Relaxed structures from a DFT study of one Ar atom in organosilicate glass (SiCOH) with one methyl group to each Si (modelled as Si22C22O33H66)

They can include metastable forms, forms that only their symmetry keeps from distorting, and reference structures, such as a clean host or a free molecule. Many lattices were held, and may come from another functional. Learned potentials proposed many of the starting structures, and made any amorphous part.

A cell of the film with one added Ar (1 Ar, 22 C, 66 H, 33 O and 22 Si atoms), relaxed in r2SCAN+rVV10:
144
Lattice="12.3945 -0.1529 0.0934 -0.1521 12.0076 0.1371 0.0972 0.1353 11.3159" pbc="T T T"
C 8.04 0.96 0.075
H 9.133 0.96 0.172
H 4.483 3.748 0.168
H 4.954 2.05 0.314
H 11.534 10.821 0.322
H 11.712 2.633 0.435
H 1.117 0.754 0.454
H 6.164 3.332 0.511
Si 0.006 5.137 0.5
H 5.08 10.076 0.502
C 5.38 11.131 0.477
Si 7.228 11.269 0.555
C 5.128 3.053 0.716
H 7.645 1.671 0.805
C 5.773 6.697 0.757
H 4.732 6.367 0.874
H 2.486 1.696 1.049
H 9.773 7.239 0.963
H 9.119 3.432 1.091
H 8.428 5.059 1.107
C 9.16 8.139 1.082
C 0.797 8.607 1.093
H 1.288 9.586 1.101
H 2.435 11.932 1.132
C 1.92 0.77 1.194
O 1.453 4.907 1.217
H 6.413 5.977 1.276
H 5.868 7.656 1.281
H 4.939 11.627 1.35
H 12.144 8.605 1.469
H 9.766 8.891 1.598
C 8.794 4.247 1.745
O 11.346 5.433 1.751
H 8.328 7.904 1.753
H 1.264 7.989 1.866
H 3.898 8.742 2.138
O 7.66 10.841 2.07
H 7.963 3.893 2.359
Si 4.72 3.155 2.508
O 3.227 3.753 2.724
Si 2.076 4.878 2.709
H 9.198 1.563 2.824
Si 10.204 4.849 2.759
Si 1.219 0.707 2.895
O 0.301 2.026 3.136
O 2.706 6.321 3.052
O 4.709 1.69 3.223
C 3.931 8.854 3.226
O 0.137 11.397 3.2
O 5.784 4.11 3.285
O 9.972 10.626 3.297
Si 8.455 11.223 3.425
H 4.908 9.275 3.487
H 3.153 9.573 3.508
C 8.631 1.03 3.592
H 7.614 1.441 3.617
H 11.598 8.084 3.576
O 10.823 3.635 3.653
O 0.946 4.505 3.799
O 9.784 6.051 3.762
O 2.394 0.631 4.016
Si 3.651 7.223 4.026
Si 11.366 10.491 4.134
Si 12.285 3.136 4.167
O 5.064 6.451 4.273
C 11.822 8.732 4.426
Si 3.833 1.184 4.518
H 9.111 1.259 4.55
Si 5.9 5.1 4.566
H 0.495 8.796 4.566
O 7.677 10.489 4.657
O 7.446 5.449 4.778
O 8.342 7.949 4.809
H 4.667 10.967 4.899
Si 8.758 6.391 4.974
H 11.263 8.343 5.283
O 3.547 2.449 5.502
O 2.908 7.401 5.463
C 4.613 11.872 5.51
H 5.793 0.179 5.575
O 11.146 11.266 5.566
Si 7.976 9.268 5.689
C 12.253 2.685 5.943
O 5.345 4.35 5.896
H 0.086 6.275 6.038
H 11.496 1.916 6.115
H 0.832 2.431 6.145
O 2.782 4.862 6.225
H 5.644 8.684 6.152
Si 3.928 3.726 6.427
H 4.133 11.615 6.458
H 12.035 3.551 6.576
C 9.47 6.067 6.64
O 9.278 9.667 6.584
H 9.819 5.032 6.726
Si 2.429 6.395 6.661
C 6.524 8.931 6.755
H 9.022 0.759 6.932
C 0.628 6.575 6.942
H 10.306 6.732 6.868
Si 10.378 10.815 6.932
H 0.365 7.614 7.167
H 8.71 6.228 7.413
H 6.73 8.077 7.409
H 3.834 9.709 7.359
H 6.276 9.774 7.404
C 9.724 0.255 7.604
H 0.285 5.959 7.78
H 10.459 0.993 7.944
O 11.481 10.152 7.928
O 3.3 6.748 7.992
H 2.174 9.709 7.979
C 3.989 3.212 8.194
Ar 6.293 0.377 8.344
H 6.523 5.542 8.303
C 3.227 9.602 8.26
H 3.234 2.438 8.373
H 4.962 2.811 8.483
H 9.008 11.92 8.617
H 3.76 4.064 8.842
H 3.479 10.42 8.945
Si 3.543 7.97 9.05
C 6.507 5.409 9.39
Si 11.416 9.719 9.496
H 5.705 4.706 9.62
O 5.063 7.881 9.589
O 0.255 8.844 9.625
H 7.454 4.945 9.69
O 9.999 8.976 9.759
O 7.656 7.864 10.059
H 0.337 3.419 10.23
H 0.142 11.876 10.226
Si 6.275 7.021 10.27
O 2.548 7.749 10.323
H 7.887 1.463 10.392
H 10.779 11.909 10.413
H 11.034 3.746 10.484
C 11.604 11.207 10.572
Si 8.712 8.882 10.75
O 0.256 6.49 10.759
Si 0.997 7.944 10.758
O 8.032 10.364 10.827
H 5.045 11.709 10.891
C 11.966 3.587 11.038

A cell of the film (22 C, 66 H, 33 O and 22 Si atoms), relaxed in r2SCAN+rVV10:
143
Lattice="12.3945 -0.1529 0.0934 -0.1521 12.0076 0.1371 0.0972 0.1353 11.3159" pbc="T T T"
H 4.498 3.738 0.099
H 4.994 2.047 0.249
H 11.296 10.895 0.346
H 11.827 2.75 0.357
H 6.185 3.345 0.434
C 5.367 11.111 0.383
H 1.118 0.707 0.477
Si 0.081 5.259 0.495
H 5.035 10.069 0.46
Si 7.211 11.234 0.492
C 5.154 3.053 0.647
H 7.6 1.649 0.678
C 5.696 6.757 0.746
H 4.647 6.455 0.868
H 2.542 1.593 1.028
H 9.205 3.474 1.028
H 9.766 7.218 0.962
H 8.449 5.07 1.141
C 9.14 8.11 1.069
H 2.424 11.83 1.098
C 1.947 0.688 1.189
O 1.509 5.02 1.244
H 6.322 6.001 1.232
C 0.737 8.759 1.152
H 1.158 9.769 1.176
H 4.899 11.681 1.194
H 5.827 7.695 1.298
H 12.078 8.676 1.535
H 9.733 8.873 1.583
C 8.868 4.246 1.729
O 11.39 5.511 1.734
H 8.304 7.868 1.734
H 1.252 8.161 1.912
O 7.67 10.834 2.008
H 8.071 3.829 2.348
Si 4.769 3.165 2.443
H 3.909 8.902 2.435
O 3.314 3.837 2.675
Si 10.286 4.847 2.734
Si 2.151 4.945 2.723
H 9.169 1.524 2.772
Si 1.3 0.649 2.913
O 2.765 6.385 3.112
O 4.713 1.7 3.157
O 0.499 2.031 3.19
O 5.885 4.069 3.21
O 0.133 11.411 3.238
O 9.982 10.598 3.261
Si 8.458 11.184 3.374
O 10.958 3.606 3.547
C 4.002 8.887 3.526
C 8.624 0.99 3.557
H 7.605 1.393 3.599
H 11.623 8.082 3.653
O 1.053 4.528 3.835
O 9.863 5.997 3.798
H 5 9.261 3.778
H 3.26 9.582 3.933
O 2.512 0.467 3.99
Si 0 3.298 4.069
Si 3.742 7.176 4.15
Si 11.352 10.5 4.148
O 5.162 6.384 4.257
Si 3.885 1.182 4.478
H 9.125 1.226 4.502
Si 5.983 5.019 4.522
C 11.835 8.754 4.488
H 0.511 8.846 4.622
O 7.679 10.414 4.584
O 7.527 5.345 4.779
O 8.332 7.871 4.797
H 5.153 11.211 4.942
Si 8.806 6.33 4.985
C 4.95 0.03 5.426
O 3.465 2.474 5.384
H 11.289 8.373 5.356
O 3.058 7.182 5.621
Si 7.972 9.213 5.642
O 11.075 11.3 5.557
H 5.838 0.553 5.799
O 5.402 4.231 5.814
C 12.251 2.724 5.941
H 11.549 1.894 6.064
H 0.224 6.141 6.097
H 0.831 2.561 6.236
H 5.648 8.603 6.183
H 4.262 11.619 6.42
Si 4.06 3.553 6.45
H 11.904 3.574 6.535
O 9.277 9.613 6.532
O 2.941 4.71 6.644
C 9.506 6.054 6.663
C 6.53 8.938 6.739
H 8.768 0.627 6.81
H 9.833 5.015 6.787
Si 2.535 6.27 6.87
H 10.358 6.708 6.868
Si 10.291 10.83 6.91
C 0.715 6.441 7.028
H 0.446 7.484 7.232
H 3.723 9.641 7.177
H 6.265 9.842 7.297
H 8.751 6.259 7.431
C 9.496 0.218 7.52
H 6.774 8.17 7.48
H 10.145 1.036 7.85
H 0.319 5.835 7.85
H 4.561 1.611 7.865
H 2.107 9.727 7.897
O 11.4 10.247 7.946
C 4.458 2.687 8.034
C 3.176 9.656 8.122
H 6.319 5.712 8.235
O 3.304 6.793 8.204
H 5.389 3.051 8.472
H 8.789 11.858 8.528
H 3.464 10.556 8.678
H 3.661 2.832 8.771
Si 3.537 8.138 9.099
C 6.153 5.532 9.304
H 5.175 5.052 9.401
Si 11.342 9.786 9.507
O 5.067 8.14 9.632
H 6.92 4.831 9.654
O 9.981 8.933 9.736
O 0.242 8.994 9.658
O 7.655 7.783 10.049
H 0.463 3.587 10.177
H 7.777 1.391 10.271
Si 6.18 7.113 10.259
H 11.151 3.885 10.424
O 2.57 8.044 10.407
H 12.312 11.848 10.382
H 10.546 11.928 10.39
C 11.402 11.277 10.594
Si 8.695 8.828 10.727
H 5.093 11.636 10.744
O 0.344 6.636 10.785
Si 1.001 8.129 10.808
O 8.001 10.304 10.781
C 12.078 3.724 10.984
C 8.083 1.061 11.27
H 9.177 1.1 11.321

A cell of the film (22 C, 66 H, 33 O and 22 Si atoms), relaxed in r2SCAN+rVV10:
143
Lattice="12.3945 -0.1529 0.0934 -0.1521 12.0076 0.1371 0.0972 0.1353 11.3159" pbc="T T T"
H 4.605 3.797 0.141
H 5.039 2.087 0.255
H 11.357 10.902 0.319
C 5.408 11.14 0.312
H 11.774 2.748 0.375
H 5.071 10.098 0.366
H 1.129 0.704 0.478
H 6.267 3.34 0.511
Si 0.037 5.256 0.515
Si 7.249 11.25 0.477
H 7.648 1.661 0.675
C 5.222 3.075 0.686
C 5.739 6.711 0.737
H 4.694 6.395 0.852
H 2.538 1.608 1.042
H 9.774 7.213 0.979
H 9.166 3.45 1.073
C 9.16 8.114 1.08
C 0.816 8.758 1.129
H 1.294 9.743 1.133
H 4.919 11.7 1.117
H 2.447 11.846 1.101
C 1.956 0.693 1.194
O 1.478 5.008 1.235
H 8.443 5.062 1.168
H 6.371 5.975 1.244
H 5.847 7.662 1.274
H 12.165 8.741 1.517
H 9.763 8.872 1.589
H 8.319 7.888 1.744
C 8.844 4.235 1.765
O 11.363 5.507 1.771
H 1.301 8.143 1.894
O 7.655 10.844 2.006
H 8.037 3.841 2.387
H 3.949 8.864 2.361
Si 4.77 3.153 2.468
O 3.294 3.799 2.635
Si 2.143 4.92 2.704
H 9.143 1.539 2.803
Si 10.266 4.825 2.769
Si 1.304 0.631 2.915
O 2.778 6.353 3.084
O 4.712 1.673 3.154
O 0.492 2.003 3.209
O 9.977 10.623 3.245
O 0.142 11.386 3.223
O 5.84 4.059 3.295
Si 8.447 11.189 3.373
C 3.999 8.878 3.455
C 8.595 0.991 3.576
H 7.573 1.385 3.617
O 10.952 3.578 3.559
H 11.577 8.078 3.587
H 4.984 9.266 3.737
O 1.049 4.509 3.821
H 3.236 9.577 3.816
O 9.833 5.952 3.851
O 2.514 0.443 3.994
Si 0 3.281 4.077
Si 3.724 7.185 4.12
Si 11.347 10.489 4.127
O 5.142 6.401 4.295
C 11.797 8.73 4.436
Si 3.882 1.171 4.479
H 9.088 1.217 4.527
Si 5.94 5.028 4.592
H 0.471 8.797 4.575
O 7.68 10.4 4.577
O 8.316 7.853 4.81
O 7.488 5.336 4.859
Si 8.778 6.313 5.032
H 5.103 11.18 5.048
H 11.239 8.341 5.294
O 3.455 2.484 5.35
C 4.932 0.048 5.478
O 11.088 11.277 5.546
O 2.991 7.241 5.568
Si 7.97 9.206 5.644
H 5.837 0.572 5.806
O 5.33 4.274 5.894
C 12.254 2.727 5.954
H 11.489 1.957 6.093
H 0.143 6.239 6.105
H 0.81 2.489 6.235
H 5.645 8.617 6.185
Si 3.943 3.596 6.432
H 11.986 3.606 6.547
O 2.799 4.742 6.495
O 9.281 9.603 6.527
H 4.244 11.713 6.505
C 9.486 6.069 6.713
C 6.527 8.948 6.743
H 8.801 0.618 6.824
Si 2.471 6.308 6.803
H 9.828 5.038 6.852
H 10.328 6.739 6.904
Si 10.31 10.807 6.902
C 0.665 6.538 7.02
H 0.425 7.589 7.218
H 3.776 9.629 7.209
H 6.267 9.856 7.296
C 9.53 0.199 7.527
H 8.731 6.278 7.48
H 6.762 8.181 7.487
H 10.185 1.01 7.862
H 0.277 5.949 7.858
H 2.147 9.687 7.904
O 11.421 10.212 7.929
C 4.168 2.781 8.072
O 3.313 6.737 8.129
C 3.212 9.605 8.145
H 3.444 1.964 8.174
H 5.172 2.36 8.185
H 6.461 5.659 8.236
H 8.824 11.834 8.534
H 3.492 10.481 8.741
H 3.997 3.478 8.896
Si 3.555 8.05 9.071
C 6.333 5.471 9.308
H 5.418 4.887 9.422
Si 11.379 9.771 9.496
H 7.174 4.854 9.646
O 5.081 8.021 9.606
O 0.283 8.983 9.647
O 10.022 8.919 9.749
O 7.677 7.806 10.052
H 0.386 3.594 10.184
H -0.036 11.996 10.244
H 7.893 1.406 10.271
Si 6.238 7.058 10.252
O 2.575 7.924 10.368
H 10.591 11.923 10.367
H 11.077 3.891 10.461
C 11.45 11.275 10.565
Si 8.73 8.834 10.734
H 5.163 11.68 10.668
O 0.288 6.637 10.807
Si 1.02 8.096 10.795
O 8.061 10.321 10.781
C 12.014 3.727 11.005
C 8.153 1.072 11.282
H 9.245 1.096 11.378

A cell of the film (22 C, 66 H, 33 O and 22 Si atoms), relaxed in r2SCAN+rVV10:
143
Lattice="11.8319 -0.1017 0.5703 -0.1065 12.2159 -0.0664 0.5727 -0.072 11.2829" pbc="T T T"
H 5.997 5.256 0.286
H 1.618 7.697 0.253
Si 1.69 0.92 0.398
H 2.587 6.228 0.487
O 5.15 1.818 0.67
H 11.231 1.635 0.806
H 8.279 4.161 0.812
O 11.577 5.069 0.845
O 1.2 11.62 0.781
H 4.711 6.324 0.852
C 1.886 6.915 0.968
C 5.343 5.477 1.135
Si 7.289 11.227 1.149
H 4.697 4.612 1.317
H 9.737 11.444 1.343
O 7.207 9.622 1.387
Si 0.403 5.989 1.528
H 9.023 0.777 1.7
O 2.094 1.796 1.714
Si 8.174 8.35 1.663
H 3.289 9.59 1.672
H 2.402 7.375 1.815
O 0.044 9.472 1.756
C 8.865 11.915 1.808
O 5.994 11.917 1.885
Si 5.599 1.237 2.112
Si 1.107 10.657 2.093
O 7.303 7.159 2.282
C 2.786 10.042 2.534
H 9.776 3.236 2.591
Si 6.318 5.922 2.627
O 6.808 2.122 2.684
O 0.829 4.912 2.671
O 11.109 6.875 2.727
O 9.319 8.796 2.722
H 3.417 10.873 2.876
H 8.935 11.74 2.887
O 4.31 1.308 3.103
Si 2.835 1.991 3.133
O 7.236 4.7 3.155
Si 10.839 8.417 3.162
H 2.755 9.307 3.346
O 0.467 11.502 3.337
O 2.967 3.57 3.469
C 9.389 2.962 3.579
H 5.996 9.815 3.649
Si 7.555 3.193 3.675
H 9.686 1.93 3.784
O 5.347 6.374 3.845
Si 1.875 4.722 3.895
O 2.716 6.099 4.134
O 1.957 1.33 4.311
H 9.887 3.615 4.306
H 7.005 8.616 4.465
C 6.406 9.517 4.619
Si 0.999 0.085 4.749
H 0.283 8.723 4.686
Si 4.111 6.522 4.874
C 11.054 8.622 4.979
H 7.071 10.316 4.963
H 0.259 3.416 5.189
H 5.777 2.951 5.346
O 3.995 8.093 5.282
H 10.622 9.566 5.326
C 6.872 2.931 5.378
C 0.939 4.244 5.408
H 10.567 7.807 5.521
H 10.714 1.25 5.602
O 1.741 11.338 5.672
H 7.17 1.953 5.773
H 0.342 5.088 5.772
Si 5.048 9.227 5.816
H 3.996 1.377 5.965
H 7.206 3.697 6.085
H 4.292 4.41 6.148
O 4.249 10.609 6.05
C 11.338 0.587 6.207
H 1.605 3.924 6.215
H 8.34 7.645 6.244
C 4.355 5.479 6.378
H 9.113 6.055 6.372
H 7.352 6.194 6.4
H 10.614 11.957 6.463
C 8.279 6.668 6.734
Si 3.013 11.444 6.707
H 5.326 5.662 6.848
C 3.688 0.982 6.938
H 11.637 1.137 7.106
H 3.586 5.706 7.123
H 7.251 11.6 7.099
O 5.657 8.7 7.229
H 2.908 1.636 7.345
H 9.603 3.373 7.348
H 4.553 1.018 7.606
H 8.464 10.576 7.89
H 1.605 5.635 8.037
C 7.881 11.5 7.99
H 8.684 0.126 8.075
H 8.249 2.522 8.113
H 2.128 9.678 8.176
C 9.254 2.923 8.284
C 2.509 10.696 8.319
H 9.917 2.082 8.515
Si 8.354 6.855 8.568
H 4.408 3.091 8.698
Si 5.791 8.599 8.84
H 1.714 11.282 8.791
H 1.854 4.111 8.896
C 1.706 5.187 9.03
O 9.742 7.613 8.953
H 3.346 10.665 9.024
O 7.14 7.755 9.15
H 3.405 8.052 9.248
O 8.289 5.403 9.305
H 11.523 9.97 9.261
H 2.6 5.602 9.498
H 4.48 6.652 9.463
O 5.918 10.09 9.483
Si 6.83 11.436 9.5
O 5.944 0.509 9.612
H 5.864 3.622 9.553
C 4.38 7.731 9.621
C 4.881 3.155 9.681
Si 9.261 4.136 9.681
O 10.789 4.683 9.86
H 0.526 1.045 9.953
C 11.016 9.808 10.217
H 4.281 3.828 10.304
Si 10.481 8.056 10.338
H 10.15 10.479 10.252
Si 5.025 1.513 10.499
H 1.053 2.644 10.53
O 11.765 7.074 10.543
Si 12.016 5.458 10.562
O 3.568 0.81 10.705
H 4.402 7.913 10.699
C 0.827 1.62 10.836
O 7.763 11.452 10.833
H 11.708 10.081 11.021
H 7.695 3.031 11.274
C 8.732 3.376 11.271
H 9.369 2.51 11.487
O 9.439 7.796 11.566

A cell of the film with one added Ar (1 Ar, 22 C, 66 H, 33 O and 22 Si atoms), relaxed in r2SCAN+rVV10:
144
Lattice="11.8319 -0.1017 0.5703 -0.1065 12.2159 -0.0664 0.5727 -0.072 11.2829" pbc="T T T"
H 5.97 5.285 0.267
H 1.585 7.69 0.263
Si 1.652 0.953 0.418
H 2.539 6.213 0.516
O 5.104 1.814 0.65
H 8.266 4.021 0.784
O 1.284 11.621 0.786
H 11.127 1.431 0.948
H 4.696 6.346 0.875
O 11.489 5.101 0.955
C 1.853 6.92 0.991
C 5.332 5.494 1.132
Si 7.258 11.223 1.11
H 4.689 4.626 1.314
O 7.174 9.612 1.314
H 9.702 11.445 1.322
Si 0.371 6.024 1.605
Si 8.152 8.35 1.605
H 8.975 0.767 1.709
O 2.061 1.822 1.734
H 3.302 9.543 1.706
H 2.386 7.391 1.821
O 0.046 9.512 1.755
O 5.958 11.906 1.848
C 8.825 11.901 1.793
Si 5.571 1.229 2.083
Si 1.143 10.665 2.098
O 7.296 7.174 2.273
O 6.788 2.108 2.647
H 9.794 3.12 2.586
Si 6.344 5.907 2.609
O 9.309 8.837 2.629
C 2.799 10.008 2.56
O 0.818 4.949 2.74
O 11.118 6.935 2.838
H 3.442 10.827 2.906
H 8.891 11.704 2.869
O 4.292 1.302 3.089
Si 2.828 2.009 3.139
O 7.301 4.683 3.057
Si 10.805 8.497 3.161
O 0.513 11.528 3.336
H 2.741 9.277 3.375
O 2.982 3.588 3.465
C 9.38 2.89 3.574
Si 7.553 3.178 3.626
H 6.068 9.889 3.663
H 9.646 1.858 3.823
Si 1.903 4.74 3.925
O 5.412 6.289 3.881
O 2.763 6.109 4.142
O 1.963 1.365 4.336
H 9.881 3.555 4.289
H 7.072 8.661 4.441
C 6.477 9.56 4.623
Si 1.034 0.094 4.763
Si 4.163 6.514 4.883
C 10.895 8.838 4.966
H 7.146 10.344 4.994
H 0.325 3.408 5.226
O 4.083 8.099 5.234
H 10.376 9.773 5.2
C 6.824 2.983 5.317
H 5.735 3.088 5.264
H 11.93 8.941 5.305
C 1 4.238 5.451
H 10.43 8.035 5.544
H 10.721 1.2 5.633
H 7.038 1.988 5.724
O 1.802 11.35 5.668
H 4.115 1.353 5.848
H 0.4 5.069 5.838
Si 5.114 9.232 5.806
H 7.203 3.727 6.025
O 4.294 10.594 6.072
C 11.372 0.565 6.239
H 1.681 3.906 6.241
H 4.272 4.439 6.224
H 8.288 7.588 6.238
C 4.35 5.513 6.424
H 9.137 6.038 6.36
H 7.37 6.094 6.402
H 10.679 11.927 6.526
C 8.277 6.61 6.729
Si 3.081 11.485 6.695
C 3.796 1.015 6.838
H 5.312 5.69 6.916
Ar 1.188 7.694 6.893
H 11.677 1.142 7.119
H 3.565 5.778 7.139
H 7.153 11.64 7.077
H 3.032 1.708 7.21
O 5.719 8.68 7.211
H 9.706 3.417 7.323
H 4.66 1.063 7.507
H 8.41 10.637 7.824
H 8.585 0.188 8.037
H 8.289 2.584 7.985
C 7.805 11.543 7.953
H 1.622 5.187 8.15
C 9.3 2.935 8.22
H 2.192 9.821 8.286
H 9.92 2.059 8.436
C 2.576 10.842 8.352
H 4.469 3.122 8.648
Si 8.363 6.808 8.561
Si 5.81 8.56 8.825
H 1.782 11.464 8.781
O 9.753 7.581 8.92
H 3.413 10.856 9.057
C 1.733 5.035 9.226
O 7.14 7.693 9.151
H 3.406 8.051 9.158
O 8.32 5.365 9.315
H 11.588 9.916 9.269
H 5.992 3.535 9.45
H 1.965 3.977 9.387
H 4.449 6.631 9.402
O 5.94 10.041 9.485
Si 6.788 11.427 9.483
O 5.841 0.448 9.619
C 4.974 3.165 9.617
H 2.584 5.626 9.568
C 4.364 7.711 9.563
Si 9.278 4.083 9.671
O 10.802 4.611 9.922
H 4.458 3.906 10.236
C 11.045 9.758 10.207
H 10.187 10.44 10.214
Si 10.484 8.012 10.312
Si 4.987 1.535 10.471
O 11.758 7.02 10.536
H 12.253 0.923 10.607
Si 12.004 5.407 10.645
H 4.351 7.888 10.642
O 3.477 0.953 10.663
H 0.793 2.626 10.719
O 7.745 11.481 10.799
C 0.694 1.563 10.951
H 11.713 10.022 11.034
H 7.659 2.96 11.2
C 8.706 3.27 11.218
H 9.315 2.378 11.405
O 9.412 7.763 11.518

A cell of the film with one added Ar (1 Ar, 22 C, 66 H, 33 O and 22 Si atoms), relaxed in r2SCAN+rVV10:
144
Lattice="11.8319 -0.1017 0.5703 -0.1065 12.2159 -0.0664 0.5727 -0.072 11.2829" pbc="T T T"
H 1.688 7.785 0.338
Si 1.778 0.983 0.439
H 7.905 3.475 0.384
H 2.666 6.322 0.566
O 5.235 1.963 0.663
O 1.16 11.677 0.663
H 4.784 6.425 0.821
H 11.379 1.848 0.852
O 11.677 5.145 0.953
C 5.459 5.599 1.061
C 1.968 7.008 1.055
H 4.866 4.685 1.178
Si 7.449 11.386 1.19
O 7.288 9.789 1.407
H 9.89 11.522 1.466
Si 0.493 6.074 1.63
H 3.285 9.729 1.579
Si 8.139 8.455 1.731
O 0.048 9.543 1.735
H 9.216 0.877 1.791
O 2.204 1.693 1.843
H 2.495 7.477 1.891
C 9.02 12.018 1.905
O 6.141 12.088 1.877
Si 1.092 10.759 2.008
Si 5.751 1.407 2.092
H 10.002 3.253 2.344
O 7.148 7.418 2.441
C 2.791 10.185 2.443
O 6.982 2.296 2.608
Si 6.417 5.979 2.582
O 9.34 8.845 2.743
O 7.562 4.863 2.842
O 0.916 4.989 2.763
O 11.189 6.953 2.827
H 3.411 11.037 2.752
H 9.056 11.85 2.987
O 4.514 1.446 3.14
Si 2.978 1.951 3.234
Si 10.864 8.504 3.182
O 0.454 11.673 3.204
H 2.797 9.464 3.268
C 9.642 3.088 3.366
Si 7.824 3.391 3.492
O 2.976 3.53 3.577
H 9.935 2.081 3.678
O 5.478 6.034 3.906
H 10.171 3.811 4
Si 1.952 4.736 3.983
H 5.598 10.584 3.965
O 2.847 6.077 4.216
O 2.234 1.153 4.428
H 6.917 9.526 4.479
Si 1.089 0.02 4.699
H 0.271 8.93 4.699
C 6.124 10.191 4.841
Si 4.282 6.44 4.912
C 11.048 8.801 4.985
C 7.18 3.309 5.223
H 6.097 3.463 5.224
O 4.28 8.046 5.151
H 0.312 3.486 5.306
H 10.6 9.756 5.278
O 1.637 10.995 5.435
H 6.596 11.033 5.358
C 1.01 4.303 5.503
H 10.562 8.006 5.557
H 10.993 1.412 5.669
H 7.378 2.325 5.663
H 7.634 4.067 5.867
H 0.43 5.165 5.854
Si 4.999 9.268 5.959
C 11.526 0.635 6.224
H 1.674 3.988 6.315
H 4.331 4.447 6.365
H 9.179 6.188 6.385
H 7.411 6.262 6.362
H 8.345 7.752 6.356
H 1.812 7.998 6.354
H 10.694 12.078 6.43
Ar 4.848 1.088 6.504
C 4.441 5.528 6.509
O 3.851 10.215 6.604
C 8.309 6.737 6.764
Si 2.243 10.378 6.821
H 5.404 5.704 6.997
H 10.082 4.007 7.117
H 0.396 8.732 7.119
C 1.49 8.708 7.127
H 11.901 1.081 7.15
H 3.658 5.851 7.204
O 5.835 8.644 7.209
H 7.795 0.042 7.258
H 8.855 2.783 7.465
C 9.746 3.277 7.861
H 8.878 11.134 7.874
H 10.533 2.525 7.958
H 2.58 0.303 8.08
H 1.58 5.766 8.114
H 1.803 8.316 8.101
C 8.249 12.004 8.097
C 1.941 11.579 8.195
H 0.873 11.807 8.282
H 9.014 0.628 8.4
H 4.35 2.956 8.647
Si 8.321 6.796 8.61
Si 5.946 8.696 8.832
H 1.89 4.24 8.954
C 1.71 5.309 9.101
O 9.656 7.624 9.052
O 7.01 7.534 9.223
H 2.273 11.198 9.165
H 5.861 3.576 9.335
O 8.349 5.308 9.27
O 6.492 10.144 9.302
H 3.896 7.443 9.376
H 11.478 9.954 9.419
Si 9.408 4.076 9.493
H 3.645 9.196 9.528
Si 7.126 11.613 9.504
C 4.9 3.111 9.58
H 2.603 5.742 9.56
O 6.038 0.494 9.685
C 4.357 8.382 9.695
H 0.735 1.449 9.955
O 10.809 4.676 10.062
H 4.337 3.83 10.186
H 7.85 2.375 10.376
Si 10.386 8.056 10.444
C 10.928 9.806 10.353
H 10.082 10.5 10.355
Si 5.114 1.539 10.513
C 8.742 2.894 10.735
Si 12.031 5.515 10.68
O 11.695 7.111 10.655
O 3.677 0.825 10.785
H 1.31 2.915 10.787
H 4.54 8.317 10.772
C 1.009 1.874 10.926
O 7.993 11.634 10.878
H 9.494 2.129 10.965
H 11.601 10.064 11.176
H 6.703 5.393 11.488
O 9.33 7.762 11.654
